Relaxed structures: Ti2ZnAl3

The outermost plane of Al on both faces of a (100) film of Ti2ZnAl3 was replaced by Ga, In or Sn. The film has 24 atoms in its cell. They relaxed, at the in-plane lattice that an earlier step gave it.

A (100) film of Ti2ZnAl3, about 8 Å thick (on the ordered crystal's own axes), relaxed in PBEsol:
24
Lattice="12.0115 0 0 0 3.9715 0 0 0 18.7633" pbc="T T F"
Al 6.006 0 6.495
Zn 0 1.986 6.488
Al 4.022 1.986 6.511
Al 7.99 1.986 6.511
Ti 2.069 0 6.563
Ti 9.942 0 6.563
Al 0 0 8.339
Al 2.071 1.986 8.372
Zn 6.006 1.986 8.437
Al 9.941 1.986 8.372
Ti 4.101 0 8.485
Ti 7.911 0 8.485
Ti 1.905 0 10.279
Ti 10.107 0 10.279
Zn 0 1.986 10.327
Al 6.006 0 10.424
Al 3.935 1.986 10.391
Al 8.077 1.986 10.391
Ti 3.936 0 12.201
Ti 8.075 0 12.201
Al 0 0 12.268
Al 1.984 1.986 12.252
Zn 6.006 1.986 12.275
Al 10.028 1.986 12.252

A (100) film of Ti2ZnAl3, about 8 Å thick (on the ordered crystal's own axes), with Ga for the outermost Al, relaxed in PBEsol:
24
Lattice="12.0115 0 0 0 3.9715 0 0 0 18.7863" pbc="T T F"
Zn 0 1.986 6.497
Ga 3.945 1.986 6.536
Ga 8.067 1.986 6.536
Ti 2.079 0 6.574
Ga 6.006 0 6.576
Ti 9.933 0 6.574
Al 0 0 8.349
Al 2.06 1.986 8.405
Al 9.951 1.986 8.405
Ti 4.107 0 8.481
Ti 7.905 0 8.481
Zn 6.006 1.986 8.482
Ti 1.899 0 10.305
Ti 10.112 0 10.305
Zn 0 1.986 10.304
Al 6.006 0 10.437
Al 3.945 1.986 10.381
Al 8.066 1.986 10.381
Ga 0 0 12.21
Ti 3.927 0 12.213
Ti 8.085 0 12.213
Ga 2.061 1.986 12.25
Zn 6.006 1.986 12.289
Ga 9.951 1.986 12.25

A (100) film of Ti2ZnAl3, about 8 Å thick (on the ordered crystal's own axes), with In for the outermost Al, relaxed in PBEsol:
24
Lattice="12.0115 0 0 0 3.9715 0 0 0 18.7863" pbc="T T F"
In 3.797 1.986 6.057
In 8.214 1.986 6.057
In 6.006 0 6.229
Ti 1.856 0 6.597
Ti 10.156 0 6.597
Zn 0 1.986 6.624
Ti 4.035 0 8.445
Ti 7.976 0 8.445
Al 2.051 1.986 8.442
Zn 6.006 1.986 8.421
Al 9.96 1.986 8.442
Al 0 0 8.513
Ti 1.97 0 10.342
Al 6.006 0 10.273
Ti 10.041 0 10.342
Al 3.954 1.986 10.345
Al 8.057 1.986 10.345
Zn 0 1.986 10.365
Ti 4.15 0 12.19
Ti 7.862 0 12.19
Zn 6.006 1.986 12.162
In 0 0 12.557
In 2.209 1.986 12.729
In 9.803 1.986 12.729

A (100) film of Ti2ZnAl3, about 8 Å thick (on the ordered crystal's own axes), with Sn for the outermost Al, relaxed in PBEsol:
24
Lattice="12.0115 0 0 0 3.9715 0 0 0 18.7863" pbc="T T F"
Sn 6.006 0 5.9
Sn 3.687 1.986 6.187
Sn 8.324 1.986 6.187
Ti 1.787 0 6.661
Ti 10.224 0 6.661
Zn 0 1.986 6.721
Zn 6.006 1.986 8.234
Ti 4.04 0 8.364
Ti 7.972 0 8.364
Al 2.02 1.986 8.513
Al 9.991 1.986 8.513
Al 0 0 8.623
Al 6.006 0 10.163
Al 3.986 1.986 10.274
Al 8.026 1.986 10.274
Ti 1.966 0 10.422
Ti 10.046 0 10.422
Zn 0 1.986 10.552
Ti 4.219 0 12.126
Ti 7.793 0 12.126
Zn 6.006 1.986 12.065
Sn 2.319 1.986 12.599
Sn 9.693 1.986 12.599
Sn 0 0 12.887
